Relaxed structures from a DFT study of the reaction GeH4(g) + Cl* → H* + GeH3Cl(g) (exchange with a surface group; the two bonds swap partners) at a surface Sn atom next to Ge on Cl-covered Ge(001)-2×1

They can include metastable forms and reference structures, such as a clean host or a free molecule. Learned potentials proposed many of the starting structures, and made any amorphous part.

A slab (Cl16Ge111H32Sn), relaxed in r2SCAN+rVV10 with the first 64 atoms held:
160
Lattice="16.001 0 0 0 16.001 0 0 0 27.5" pbc="T T F"
H 2 0.829 6
H 6 0.829 6
H 10.001 0.829 6
H 14.001 0.829 6
H 2 3.171 6
H 6 3.171 6
H 10.001 3.171 6
H 14.001 3.171 6
H 2 4.829 6
H 6 4.829 6
H 10.001 4.829 6
H 14.001 4.829 6
H 2 7.171 6
H 6 7.171 6
H 10.001 7.171 6
H 14.001 7.171 6
H 2 8.83 6
H 6 8.83 6
H 10.001 8.83 6
H 14.001 8.83 6
H 2 11.172 6
H 6 11.172 6
H 10.001 11.172 6
H 14.001 11.172 6
H 2 12.83 6
H 6 12.83 6
H 10.001 12.83 6
H 14.001 12.83 6
H 2 15.172 6
H 6 15.172 6
H 10.001 15.172 6
H 14.001 15.172 6
Ge 2 2 7
Ge 6 2 7
Ge 10.001 2 7
Ge 14.001 2 7
Ge 2 6 7
Ge 6 6 7
Ge 10.001 6 7
Ge 14.001 6 7
Ge 2 10.001 7
Ge 6 10.001 7
Ge 10.001 10.001 7
Ge 14.001 10.001 7
Ge 2 14.001 7
Ge 6 14.001 7
Ge 10.001 14.001 7
Ge 14.001 14.001 7
Ge 0 2 8.414
Ge 4 2 8.414
Ge 8.001 2 8.414
Ge 12.001 2 8.414
Ge 0 6 8.414
Ge 4 6 8.414
Ge 8.001 6 8.414
Ge 12.001 6 8.414
Ge 0 10.001 8.414
Ge 4 10.001 8.414
Ge 8.001 10.001 8.414
Ge 12.001 10.001 8.414
Ge 0 14.001 8.414
Ge 4 14.001 8.414
Ge 8.001 14.001 8.414
Ge 12.001 14.001 8.414
Ge 4.027 0 9.821
Ge 7.973 0 9.822
Ge 12.031 0 9.82
Ge 15.975 0 9.822
Ge 4.024 3.998 9.82
Ge 7.979 4.001 9.824
Ge 12.026 4.001 9.825
Ge 15.974 3.999 9.82
Ge 4.028 8 9.825
Ge 7.972 8.001 9.824
Ge 12.023 8 9.828
Ge 15.971 8.001 9.822
Ge 4.024 12.002 9.82
Ge 7.978 12 9.825
Ge 12.026 11.999 9.825
Ge 15.974 12.002 9.82
Ge 2.001 0 11.16
Ge 10.004 0 11.153
Ge 1.998 4 11.159
Ge 10.003 4.01 11.173
Ge 1.998 8.001 11.16
Ge 9.994 8.001 11.17
Ge 1.998 12.002 11.159
Ge 10.003 11.991 11.173
Ge 5.998 0 11.306
Ge 14.003 0 11.307
Ge 5.998 3.993 11.299
Ge 14.004 3.998 11.306
Ge 6.002 8.001 11.313
Ge 14 8 11.312
Ge 5.998 12.008 11.299
Ge 14.004 12.002 11.306
Ge 2.001 2 12.536
Ge 10.005 1.998 12.533
Ge 1.994 6 12.535
Ge 1.995 10.001 12.535
Ge 2.001 14.001 12.536
Ge 10.004 14.004 12.532
Ge 9.992 6.011 12.562
Ge 9.992 9.99 12.562
Ge 5.998 1.998 12.762
Ge 14.004 1.999 12.763
Ge 5.992 5.986 12.754
Ge 14.004 5.995 12.764
Ge 5.992 10.015 12.754
Ge 14.005 10.006 12.763
Ge 5.998 14.004 12.763
Ge 14.004 14.002 12.763
Ge 0.091 2 14.078
Ge 3.911 2 14.08
Ge 8.09 1.976 14.07
Ge 11.916 1.997 14.076
Ge 8.06 5.937 14.086
Ge 0.089 6 14.085
Ge 3.909 5.994 14.069
Ge 11.923 6.003 14.085
Ge 0.089 9.999 14.085
Ge 3.909 10.007 14.07
Ge 11.923 9.998 14.084
Ge 8.06 10.064 14.085
Ge 0.091 14 14.078
Ge 3.911 14.001 14.08
Ge 8.09 14.026 14.07
Ge 11.916 14.004 14.076
Ge 0.74 -0.001 15.334
Ge 3.261 0 15.335
Ge 8.747 0 15.335
Ge 11.267 0 15.336
Ge 0.739 3.998 15.337
Ge 3.26 4 15.335
Ge 8.742 3.956 15.323
Ge 11.263 3.997 15.33
Ge 0.757 7.999 15.339
Ge 3.276 8.001 15.317
Ge 0.738 12.001 15.337
Ge 3.26 12.001 15.336
Ge 8.742 12.045 15.322
Ge 11.263 12.005 15.33
Ge 11.402 8.001 15.401
Sn 8.716 8 15.556
Cl 8.007 3.997 17.345
Cl 4.038 8.001 17.327
Cl 12.384 8.001 17.315
Cl 8.006 12.004 17.344
Cl 0.001 0 17.353
Cl 3.999 0.001 17.355
Cl 8 0.001 17.351
Cl 12.006 0 17.355
Cl 4.003 4.007 17.353
Cl 11.981 4.002 17.357
Cl 15.999 3.997 17.355
Cl 0.101 8 17.385
Cl 4.001 11.997 17.354
Cl 11.982 11.998 17.357
Cl 15.998 12.004 17.355
Cl 7.928 8.001 17.744

A slab (Cl16Ge112H36Sn), relaxed in r2SCAN+rVV10 with the first 64 atoms held:
165
Lattice="16.001 0 0 0 16.001 0 0 0 27.5" pbc="T T F"
H 2 0.829 6
H 6 0.829 6
H 10.001 0.829 6
H 14.001 0.829 6
H 2 3.171 6
H 6 3.171 6
H 10.001 3.171 6
H 14.001 3.171 6
H 2 4.829 6
H 6 4.829 6
H 10.001 4.829 6
H 14.001 4.829 6
H 2 7.171 6
H 6 7.171 6
H 10.001 7.171 6
H 14.001 7.171 6
H 2 8.83 6
H 6 8.83 6
H 10.001 8.83 6
H 14.001 8.83 6
H 2 11.172 6
H 6 11.172 6
H 10.001 11.172 6
H 14.001 11.172 6
H 2 12.83 6
H 6 12.83 6
H 10.001 12.83 6
H 14.001 12.83 6
H 2 15.172 6
H 6 15.172 6
H 10.001 15.172 6
H 14.001 15.172 6
Ge 2 2 7
Ge 6 2 7
Ge 10.001 2 7
Ge 14.001 2 7
Ge 2 6 7
Ge 6 6 7
Ge 10.001 6 7
Ge 14.001 6 7
Ge 2 10.001 7
Ge 6 10.001 7
Ge 10.001 10.001 7
Ge 14.001 10.001 7
Ge 2 14.001 7
Ge 6 14.001 7
Ge 10.001 14.001 7
Ge 14.001 14.001 7
Ge 0 2 8.414
Ge 4 2 8.414
Ge 8.001 2 8.414
Ge 12.001 2 8.414
Ge 0 6 8.414
Ge 4 6 8.414
Ge 8.001 6 8.414
Ge 12.001 6 8.414
Ge 0 10.001 8.414
Ge 4 10.001 8.414
Ge 8.001 10.001 8.414
Ge 12.001 10.001 8.414
Ge 0 14.001 8.414
Ge 4 14.001 8.414
Ge 8.001 14.001 8.414
Ge 12.001 14.001 8.414
Ge 4.026 0 9.821
Ge 7.971 0.001 9.82
Ge 12.033 0 9.818
Ge 15.977 0 9.821
Ge 4.024 3.998 9.82
Ge 7.976 4 9.822
Ge 12.028 4 9.822
Ge 15.976 4 9.821
Ge 4.029 8.001 9.827
Ge 7.973 8.002 9.825
Ge 12.024 8.002 9.829
Ge 15.972 8.001 9.824
Ge 4.026 12.001 9.821
Ge 7.979 11.999 9.826
Ge 12.025 11.999 9.826
Ge 15.974 12.001 9.822
Ge 10.003 0.003 11.147
Ge 2.001 0 11.161
Ge 1.999 4.001 11.161
Ge 10.003 4.007 11.163
Ge 1.999 8 11.162
Ge 9.995 8.005 11.171
Ge 1.999 12.001 11.16
Ge 10.003 11.987 11.175
Ge 5.998 0 11.306
Ge 14.005 0.001 11.305
Ge 5.997 3.994 11.299
Ge 14.004 3.999 11.304
Ge 6.004 8.002 11.317
Ge 14 8.002 11.313
Ge 6 12.006 11.303
Ge 14.002 12.001 11.307
Ge 2.002 2 12.536
Ge 10.005 1.998 12.527
Ge 1.996 6 12.539
Ge 9.992 6.006 12.546
Ge 1.996 10.001 12.538
Ge 2.001 14.001 12.537
Ge 10.002 14.007 12.522
Ge 9.993 9.99 12.573
Ge 5.998 1.998 12.761
Ge 14.006 2 12.761
Ge 5.994 5.987 12.755
Ge 14.003 5.995 12.761
Ge 5.998 10.014 12.764
Ge 14.001 10.005 12.769
Ge 6 14.003 12.763
Ge 14.006 14.003 12.76
Ge 0.091 2 14.078
Ge 3.911 2.001 14.08
Ge 8.091 1.977 14.064
Ge 11.916 1.998 14.07
Ge 8.071 5.943 14.072
Ge 0.086 5.999 14.086
Ge 3.913 5.996 14.075
Ge 11.915 5.999 14.07
Ge 0.087 10.001 14.086
Ge 3.911 10.007 14.074
Ge 11.921 9.997 14.102
Ge 8.067 10.063 14.105
Ge 0.09 14.001 14.08
Ge 3.912 14.002 14.079
Ge 8.095 14.025 14.066
Ge 11.912 14.008 14.059
Ge 0.74 0 15.335
Ge 3.262 0.001 15.335
Ge 8.749 0.002 15.33
Ge 11.268 0.001 15.328
Ge 0.739 3.998 15.337
Ge 3.261 4.001 15.337
Ge 8.742 3.958 15.313
Ge 11.261 3.996 15.322
Ge 0.754 8 15.335
Ge 3.268 8.002 15.318
Ge 0.741 12.002 15.338
Ge 3.262 12.002 15.335
Ge 11.275 12.02 15.332
Ge 8.747 12.054 15.336
Ge 11.417 7.985 15.415
Sn 8.711 7.989 15.575
Cl 12.573 7.908 17.232
Cl 8.004 0.006 17.347
Cl 12.011 0.016 17.346
Cl 8.014 3.982 17.337
Cl 7.96 12.065 17.34
Cl 12.091 12.118 17.321
Cl 0.003 -0.001 17.355
Cl 4 0 17.355
Cl 4.003 4.004 17.355
Cl 11.976 4.008 17.351
Cl 15.994 3.995 17.354
Cl 0.143 7.999 17.395
Cl 3.964 8.009 17.351
Cl 0.012 12.002 17.361
Cl 4 12 17.354
Cl 7.614 7.843 17.626
H 10.117 9.731 17.93
Ge 10.205 9.551 19.444
H 10.212 8.066 19.766
H 11.49 10.197 19.936
H 9 10.221 20.083

A slab (Cl15Ge111H33Sn), relaxed in r2SCAN+rVV10 with the first 64 atoms held:
160
Lattice="16.001 0 0 0 16.001 0 0 0 27.5" pbc="T T F"
H 2 0.829 6
H 6 0.829 6
H 10.001 0.829 6
H 14.001 0.829 6
H 2 3.171 6
H 6 3.171 6
H 10.001 3.171 6
H 14.001 3.171 6
H 2 4.829 6
H 6 4.829 6
H 10.001 4.829 6
H 14.001 4.829 6
H 2 7.171 6
H 6 7.171 6
H 10.001 7.171 6
H 14.001 7.171 6
H 2 8.83 6
H 6 8.83 6
H 10.001 8.83 6
H 14.001 8.83 6
H 2 11.172 6
H 6 11.172 6
H 10.001 11.172 6
H 14.001 11.172 6
H 2 12.83 6
H 6 12.83 6
H 10.001 12.83 6
H 14.001 12.83 6
H 2 15.172 6
H 6 15.172 6
H 10.001 15.172 6
H 14.001 15.172 6
Ge 2 2 7
Ge 6 2 7
Ge 10.001 2 7
Ge 14.001 2 7
Ge 2 6 7
Ge 6 6 7
Ge 10.001 6 7
Ge 14.001 6 7
Ge 2 10.001 7
Ge 6 10.001 7
Ge 10.001 10.001 7
Ge 14.001 10.001 7
Ge 2 14.001 7
Ge 6 14.001 7
Ge 10.001 14.001 7
Ge 14.001 14.001 7
Ge 0 2 8.414
Ge 4 2 8.414
Ge 8.001 2 8.414
Ge 12.001 2 8.414
Ge 0 6 8.414
Ge 4 6 8.414
Ge 8.001 6 8.414
Ge 12.001 6 8.414
Ge 0 10.001 8.414
Ge 4 10.001 8.414
Ge 8.001 10.001 8.414
Ge 12.001 10.001 8.414
Ge 0 14.001 8.414
Ge 4 14.001 8.414
Ge 8.001 14.001 8.414
Ge 12.001 14.001 8.414
Ge 4.026 0 9.821
Ge 7.973 0 9.822
Ge 12.03 0 9.821
Ge 15.974 0 9.822
Ge 4.026 3.999 9.821
Ge 7.978 4 9.824
Ge 12.026 4.001 9.826
Ge 15.972 4 9.821
Ge 4.028 8 9.824
Ge 7.973 8 9.823
Ge 12.026 8 9.825
Ge 15.972 8.001 9.822
Ge 4.027 12.001 9.821
Ge 7.978 12.001 9.824
Ge 12.026 12 9.826
Ge 15.973 12.001 9.821
Ge 2 0.001 11.16
Ge 10.002 -0.001 11.157
Ge 1.998 4 11.158
Ge 10.002 4.008 11.172
Ge 1.999 8.001 11.157
Ge 9.997 7.999 11.163
Ge 1.999 12.002 11.158
Ge 10.002 11.99 11.171
Ge 5.998 0 11.307
Ge 14.002 0 11.307
Ge 6.001 3.995 11.301
Ge 14.002 4.001 11.31
Ge 6.002 8.001 11.311
Ge 14 8.001 11.31
Ge 6.001 12.005 11.302
Ge 14.002 12 11.309
Ge 2 2 12.535
Ge 10.002 1.997 12.534
Ge 1.995 6 12.533
Ge 1.995 10.002 12.533
Ge 2 14.001 12.534
Ge 10.002 14.001 12.534
Ge 9.995 6.012 12.553
Ge 9.995 9.988 12.552
Ge 5.999 1.999 12.763
Ge 14.002 1.999 12.762
Ge 6.003 5.99 12.756
Ge 14.002 6 12.766
Ge 6.003 10.011 12.757
Ge 14.003 10.001 12.766
Ge 5.999 14.003 12.762
Ge 14.002 14.001 12.762
Ge 0.089 2 14.077
Ge 3.91 2.001 14.079
Ge 8.088 1.981 14.076
Ge 11.914 1.999 14.076
Ge 0.09 6.003 14.084
Ge 3.913 5.993 14.063
Ge 8.076 5.974 14.084
Ge 11.916 6.011 14.081
Ge 0.09 9.997 14.085
Ge 3.914 10.007 14.064
Ge 8.077 10.028 14.083
Ge 11.916 9.99 14.081
Ge 0.089 14.001 14.077
Ge 3.91 14.001 14.077
Ge 8.088 14.023 14.075
Ge 11.914 14.003 14.075
Ge 0.738 0 15.334
Ge 3.26 0 15.333
Ge 8.748 0 15.337
Ge 11.268 0 15.335
Ge 0.737 3.999 15.335
Ge 3.258 4.003 15.332
Ge 8.741 3.977 15.307
Ge 11.262 4.002 15.323
Ge 0.761 8 15.342
Ge 3.281 8 15.31
Ge 0.738 12.001 15.335
Ge 3.26 12 15.33
Ge 8.74 12.026 15.306
Ge 11.261 12 15.321
Ge 11.352 8.001 15.397
Sn 8.68 8.002 15.622
H 8.086 7.994 17.22
Cl 8.011 4.052 17.336
Cl 4.068 7.999 17.318
Cl 12.381 8.002 17.296
Cl 8.012 11.94 17.337
Cl 4.005 11.992 17.349
Cl 3.999 0.003 17.352
Cl 12.009 -0.002 17.353
Cl 3.997 4.018 17.353
Cl 11.976 4.005 17.354
Cl 15.993 3.996 17.353
Cl 0.106 8.002 17.389
Cl 11.975 11.994 17.352
Cl 15.999 12.005 17.354
Cl 0 15.998 17.354
Cl 8.008 15.998 17.356
